Relaxed surfaces of Sc4SbTe3 (Cmmm)

Miller indices refer to the conventional cell with roughly a = 8.3 Å, b = 11.7 Å, c = 4.2 Å. A slab's termination, or an adsorbate's site, needn't be the most stable one. Unless it was free, the lattice is the bulk crystal's, which may come from another functional.

A (010) slab (3 Sb, 12 Sc and 9 Te atoms), relaxed in r2SCAN+rVV10 with the first 8 atoms held:
24
Lattice="4.1399 0 0 0 8.3096 0 0 0 29.6234" pbc="T T F"
Sb 2.07 0 13.311
Sc 0 1.991 13.311
Te 2.07 4.155 13.311
Sc 0 6.319 13.311
Sc 2.07 0 16.171
Te 0 2.077 16.242
Te 0 6.232 16.242
Sc 2.07 4.155 16.312
Sb 2.07 4.155 7.197
Te 2.07 0 7.307
Sc 0 2.181 7.662
Sc 0 6.129 7.662
Sc 2.07 4.155 10.185
Sc 2.07 0 10.336
Te 0 2.084 10.456
Te 0 6.226 10.456
Te 2.07 0 19.054
Sb 2.07 4.155 19.108
Sc 0 2.14 19.383
Sc 0 6.17 19.383
Sc 2.07 0 21.837
Sc 2.07 4.155 21.858
Te 0 2.066 22.397
Te 0 6.244 22.397

A (201) slab (4 Sb, 16 Sc and 12 Te atoms), relaxed in r2SCAN+rVV10 with the first 16 atoms held:
32
Lattice="8.2918 0 0 0.0058 8.2918 0 0 0 23.8197" pbc="T T F"
Sc 5.137 1.09 10.444
Sb 3.115 3.113 10.444
Te 7.261 3.113 10.444
Sc 1.094 5.136 10.444
Sc 5.146 5.143 10.383
Te 3.118 7.259 10.444
Te 7.264 7.259 10.444
Sc 1.084 1.083 10.505
Sc 3.08 3.077 13.315
Sb 1.048 1.048 13.376
Te 5.194 1.048 13.376
Sc 7.319 3.071 13.376
Te 1.051 5.194 13.376
Te 5.197 5.194 13.376
Sc 3.076 7.316 13.376
Sc 7.315 7.31 13.437
Te 1.026 1.025 7.35
Te 5.183 1.03 7.331
Te 1.034 5.183 7.331
Sb 5.181 5.178 7.29
Sc 3.158 3.156 7.704
Sc 7.195 3.167 7.69
Sc 3.172 7.192 7.69
Sc 7.193 7.188 7.686
Sc 1.006 1.005 16.116
Sc 5.261 0.994 16.13
Sc 0.998 5.26 16.13
Sc 5.268 5.264 16.134
Te 3.138 3.136 16.47
Te 7.272 3.13 16.489
Te 3.135 7.27 16.489
Sb 7.28 7.275 16.53
